Relaxed surfaces of Ca2AlNbO6 (Fm-3m)

Miller indices refer to the conventional cell with roughly a = 7.7 Å. A slab's termination, or an adsorbate's site, needn't be the most stable one. Unless it was free, the lattice is the bulk crystal's, which may come from another functional.

A (311) slab (16 Al, 32 Ca, 16 Nb and 96 O atoms), relaxed in r2SCAN+rVV10 with the first 58 atoms held:
160
Lattice="9.3682 0 0 3.1227 10.3569 0 0 0 33.4704" pbc="T T F"
O 7.007 2.158 13.839
O 7.769 4.685 13.839
O 8.569 7.336 13.839
O 9.331 9.864 13.839
O 2.323 2.124 13.894
Ca 3.123 4.708 13.852
O 3.885 7.303 13.894
Ca 4.684 9.886 13.852
Nb 7.807 0.471 14.429
Nb 9.368 5.649 14.429
Ca 4.684 1.412 15.005
O 9.406 1.435 15.019
O 5.483 3.996 14.964
O 10.168 3.962 15.019
Ca 6.245 6.591 15.005
O 10.967 6.613 15.019
O 11.729 9.141 15.019
O 7.045 9.174 14.964
Al 1.561 2.354 15.582
Al 3.123 7.532 15.582
O 2.323 0.746 16.145
O 3.085 3.273 16.145
O 3.885 5.924 16.145
O 4.647 8.451 16.145
O 7.007 0.712 16.2
Ca 7.807 3.295 16.159
O 8.569 5.89 16.2
Ca 9.368 8.474 16.159
Nb 4.684 4.237 16.735
Nb 6.245 9.415 16.735
Ca 0 0 17.312
O 4.721 0.023 17.326
O 5.483 2.55 17.326
O 0.799 2.584 17.27
Ca 1.561 5.178 17.312
O 6.283 5.201 17.326
O 7.045 7.728 17.326
O 2.361 7.762 17.27
Al 6.245 0.942 17.888
Al 7.807 6.12 17.888
Ca 3.123 1.883 18.465
O 7.769 1.861 18.451
O 3.885 4.478 18.506
O 8.569 4.512 18.451
O 9.331 7.039 18.451
Ca 4.684 7.062 18.465
O 5.446 9.656 18.506
O 10.13 9.69 18.451
Nb 9.368 2.825 19.041
Nb 10.93 8.003 19.041
O 0.799 1.137 19.632
O 5.483 1.171 19.577
O 1.599 3.789 19.632
Ca 6.245 3.766 19.618
O 2.361 6.316 19.632
O 7.045 6.35 19.577
Ca 7.807 8.945 19.618
O 3.16 8.967 19.632
O 2.175 5.071 6.567
O 3.636 2.446 7.75
Nb 3.373 4.365 7.694
O 4.891 5.306 8.143
Ca 9.733 5.754 8.115
O 10.433 8.103 8.147
O 8.718 2.636 8.223
O 5.176 7.94 8.419
Ca 7.991 0.466 8.455
Al 6.174 6.558 8.817
Al 4.727 1.577 8.905
O 7.476 5.165 8.864
O 5.642 0.045 8.991
O 7.681 7.694 9.079
O 2.328 4.68 9.213
O 0.652 0.008 9.29
Ca 3.168 7.891 9.263
Ca 1.373 2.201 9.391
O 5.934 2.745 9.352
Nb 9.304 8.473 9.629
Nb 7.792 3.419 9.672
Ca 5.935 9.397 9.881
O 3.549 1.372 10.191
O 9.914 6.627 10.281
O 9.533 3.994 10.467
O 10.975 9.307 10.481
O 8.168 1.574 10.582
O 5.736 6.445 10.571
Ca 4.763 4.309 10.721
Al 9.312 0.062 11
Al 1.575 5.174 10.975
O 3.024 6.36 11.29
O 7.04 3.888 11.524
O 8.583 8.751 11.52
O 4.168 8.86 11.465
Ca 6.27 0.783 11.638
O 1.277 1.259 11.593
O 2.617 3.723 11.633
Ca 7.883 6.197 11.567
Nb 3.056 1.852 12.144
Nb 4.687 7.082 12.142
O 4.855 2.598 12.546
Ca 9.178 2.887 12.602
O 10.206 5.436 12.645
Ca 10.823 8.036 12.632
O 3.732 0.116 12.705
O 8.622 0.077 12.704
O 5.145 5.247 12.823
O 6.327 7.821 12.825
Al 6.232 3.772 13.246
Al 7.775 8.923 13.241
Al 3.154 4.73 20.229
Al 4.698 9.88 20.224
O 4.602 5.831 20.645
O 5.784 8.405 20.648
O 4.075 3.179 20.765
O 8.553 3.218 20.766
Ca 9.475 5.617 20.838
O 10.092 8.216 20.825
Ca 7.998 0.409 20.869
O 2.952 0.697 20.925
Nb 4.751 1.443 21.326
Nb 6.242 6.571 21.329
Ca 1.537 2.513 21.833
O 8.312 9.929 21.837
O 6.53 2.036 21.877
Ca 3.047 7.455 21.904
O 3.89 9.765 21.946
O 6.762 4.793 22.005
O 2.347 4.902 21.951
O 7.905 7.292 22.18
Al 7.863 3.234 22.47
Al 9.354 8.478 22.495
Ca 6.167 9.344 22.749
O 9.007 1.722 22.888
O 5.193 7.207 22.899
O 9.323 4.345 22.989
O 10.764 9.659 23.003
O 10.384 7.025 23.189
O 4.258 1.923 23.28
Ca 4.994 4.256 23.589
Nb 1.626 5.18 23.841
Nb 3.138 10.233 23.798
O 1.873 0.55 24.118
Ca 6.434 1.095 24.079
O 7.155 3.287 24.18
Ca 7.762 5.761 24.207
O 8.602 8.973 24.257
O 3.248 5.959 24.392
O 2.165 3.25 24.479
Al 3.08 1.718 24.566
O 3.453 8.487 24.606
Al 4.756 7.094 24.654
Ca 9.184 2.83 25.015
O 5.754 5.713 25.052
O 8.457 0.66 25.248
O 9.864 5.549 25.324
O 6.038 8.346 25.327
Ca 10.565 7.898 25.355
O 4.17 0.85 25.72
Nb 7.557 9.288 25.776
O 8.754 8.582 26.904
